Relaxed surfaces of BeZnTeSe (R3m)

Miller indices refer to the conventional cell with roughly a = 4.0 Å, c = 19.3 Å. A slab's termination, or an adsorbate's site, needn't be the most stable one. Unless it was free, the lattice is the bulk crystal's, which may come from another functional.

A (11-20) slab with CO added as an adsorbate (5 Be, 1 C, 1 O, 5 Se, 5 Te and 5 Zn atoms), relaxed in r2SCAN with the first 12 atoms held:
22
Lattice="6.9184 0 0 -2.3198 6.5396 0 0 0 22.2723" pbc="T T F"
Se 2.104 0.736 5.75
Te 4.638 4.097 5.722
Be -2.067 6.387 6.341
Zn 2.393 3.029 6.362
Zn 3.194 0.005 7.813
Be 5.688 3.344 7.818
Te 5.685 0.882 7.885
Se 0.867 4.082 7.894
Be 6.867 0.06 9.886
Se 2.053 0.794 9.886
Zn 2.05 3.267 9.886
Te 4.547 4.134 9.886
Te 5.685 0.875 11.873
Be 5.685 3.339 11.937
Se 0.869 4.081 11.886
Zn 3.182 0.012 11.955
Zn 2.389 3.021 13.422
Be -2.236 6.518 13.714
Se 2.129 0.733 14.029
Te 4.645 4.072 14.037
C 6.108 0.413 15.155
O 5.555 0.618 16.117

A (11-20) slab with CO added as an adsorbate (5 Be, 1 C, 1 O, 5 Se, 5 Te and 5 Zn atoms), relaxed in r2SCAN with the first 12 atoms held:
22
Lattice="6.9184 0 0 -2.3198 6.5396 0 0 0 22.2723" pbc="T T F"
Se 2.104 0.736 5.75
Te 4.638 4.097 5.722
Be -2.067 6.387 6.341
Zn 2.393 3.029 6.362
Zn 3.194 0.005 7.813
Be 5.688 3.344 7.818
Te 5.685 0.882 7.885
Se 0.867 4.082 7.894
Be 6.867 0.06 9.886
Se 2.053 0.794 9.886
Zn 2.05 3.267 9.886
Te 4.547 4.134 9.886
Zn 3.192 0.012 11.948
Te 5.687 0.881 11.894
Be 5.692 3.346 11.936
Se 0.872 4.083 11.869
Be -2.06 6.385 13.438
Zn 2.221 3.138 13.647
Se 2.109 0.74 14.017
Te 4.633 4.091 14.032
C 1.309 3.894 15.461
O 1.084 4.202 16.519

A (11-20) slab (5 Be, 5 Se, 5 Te and 5 Zn atoms), relaxed in r2SCAN with the first 12 atoms held:
20
Lattice="6.9184 0 0 -2.3198 6.5396 0 0 0 22.2723" pbc="T T F"
Se 2.104 0.736 5.75
Te 4.638 4.097 5.722
Be -2.067 6.387 6.341
Zn 2.393 3.029 6.362
Zn 3.194 0.005 7.813
Be 5.688 3.344 7.818
Te 5.685 0.882 7.885
Se 0.867 4.082 7.894
Be 6.867 0.06 9.886
Se 2.053 0.794 9.886
Zn 2.05 3.267 9.886
Te 4.547 4.134 9.886
Te 5.685 0.88 11.887
Be 5.687 3.342 11.95
Se 0.867 4.081 11.879
Zn 3.196 0.004 11.958
Zn 2.388 3.035 13.42
Be -2.064 6.387 13.431
Se 2.105 0.737 14.021
Te 4.639 4.097 14.047
